Relaxed crystal structures

Nb2CuAl3 (R-3m), relaxed in r2SCAN:
{"group": "R-3m", "cell": {"a": 5.126, "c": 11.923}, "sites": [["Nb", "6c", 0, 0, 0.3782], ["Cu", "3a", 0, 0, 0], ["Al", "9d", 0.5, 0, 0.5]]}

PdCuAl2 (Fm-3m), relaxed in r2SCAN:
{"group": "Fm-3m", "cell": {"a": 6.014}, "sites": [["Al", "8c", 0.25, 0.25, 0.25], ["Cu", "4a", 0, 0, 0], ["Pd", "4b", 0.5, 0.5, 0.5]]}

PdCu2Al3 (P-3m1), relaxed in r2SCAN:
{"group": "P-3m1", "cell": {"a": 4.228, "c": 5.172}, "sites": [["Pd", "1a", 0, 0, 0], ["Cu", "2d", "1/3", "2/3", 0.3352], ["Al", "1b", 0, 0, 0.5], ["Al", "2d", "1/3", "2/3", 0.8281]]}

Ni2CuAl3 (P-3m1), relaxed in r2SCAN:
{"group": "P-3m1", "cell": {"a": 4.085, "c": 5.015}, "sites": [["Cu", "1a", 0, 0, 0], ["Ni", "2d", "1/3", "2/3", 0.3368], ["Al", "1b", 0, 0, 0.5], ["Al", "2d", "1/3", "2/3", 0.8287]]}

Ni2CuGaAl2 (P-3m1), relaxed in r2SCAN:
{"group": "P-3m1", "cell": {"a": 4.091, "c": 5.018}, "sites": [["Cu", "1a", 0, 0, 0], ["Ni", "2d", "1/3", "2/3", 0.3351], ["Ga", "1b", 0, 0, 0.5], ["Al", "2d", "1/3", "2/3", 0.8305]]}

Ni3CuAl4 (Im-3m), relaxed in r2SCAN:
{"group": "Im-3m", "cell": {"a": 5.766}, "sites": [["Cu", "2a", 0, 0, 0], ["Ni", "6b", 0, 0.5, 0.5], ["Al", "8c", 0.25, 0.25, 0.25]]}

Pd2CuAl3 (P-3m1), relaxed in r2SCAN:
{"group": "P-3m1", "cell": {"a": 4.271, "c": 5.24}, "sites": [["Cu", "1a", 0, 0, 0], ["Pd", "2d", "1/3", "2/3", 0.3327], ["Al", "1b", 0, 0, 0.5], ["Al", "2d", "1/3", "2/3", 0.8385]]}

Ni4Cu4GaAl7 (P-43m), relaxed in r2SCAN:
{"group": "P-43m", "cell": {"a": 5.811}, "sites": [["Ga", "1a", 0, 0, 0], ["Al", "1b", 0.5, 0.5, 0.5], ["Al", "3c", 0, 0.5, 0.5], ["Al", "3d", 0.5, 0, 0], ["Cu", "4e", 0.2506, 0.2506, 0.2506], ["Ni", "4e", 0.7488, 0.7488, 0.7488]]}

Ni4Cu4GaAl7 (P4/mmm), relaxed in r2SCAN:
{"group": "P4/mmm", "cell": {"a": 4.093, "c": 11.773}, "sites": [["Ga", "1a", 0, 0, 0], ["Al", "1c", 0.5, 0.5, 0], ["Cu", "4i", 0, 0.5, 0.1305], ["Al", "2g", 0, 0, 0.2632], ["Al", "2h", 0.5, 0.5, 0.2619], ["Ni", "4i", 0, 0.5, 0.3774], ["Al", "1b", 0, 0, 0.5], ["Al", "1d", 0.5, 0.5, 0.5]]}

Ni4Cu4GaAl7 (P4mm), relaxed in r2SCAN:
{"group": "P4mm", "cell": {"a": 5.789, "c": 5.871}, "sites": [["Ga", "1a", 0, 0, 0.002], ["Al", "1a", 0, 0, 0.5232], ["Al", "1b", 0.5, 0.5, -0.0003], ["Al", "1b", 0.5, 0.5, 0.5233], ["Al", "2c", 0.5, 0, -0.0003], ["Al", "2c", 0.5, 0, 0.5222], ["Cu", "4d", 0.2511, 0.2511, 0.2623], ["Ni", "4d", 0.2506, 0.2506, 0.76]]}

Ni2CuAl3 (Cmmm), relaxed in r2SCAN:
{"group": "Cmmm", "cell": {"a": 12.251, "b": 4.079, "c": 2.902}, "sites": [["Cu", "2a", 0, 0, 0], ["Ni", "4g", 0.3347, 0, 0], ["Al", "2c", 0.5, 0, 0.5], ["Al", "4h", 0.1711, 0, 0.5]]}

Ni2CuAl3 (Cmmm), relaxed in r2SCAN:
{"group": "Cmmm", "cell": {"a": 12.246, "b": 4.08, "c": 5.804}, "sites": [["Ni", "2a", 0, 0, 0], ["Cu", "4g", 0.3344, 0, 0], ["Ni", "2d", 0, 0, 0.5], ["Ni", "4h", 0.3316, 0, 0.5], ["Al", "4l", 0, 0.5, 0.2566], ["Al", "8o", 0.1645, 0, 0.2576]]}
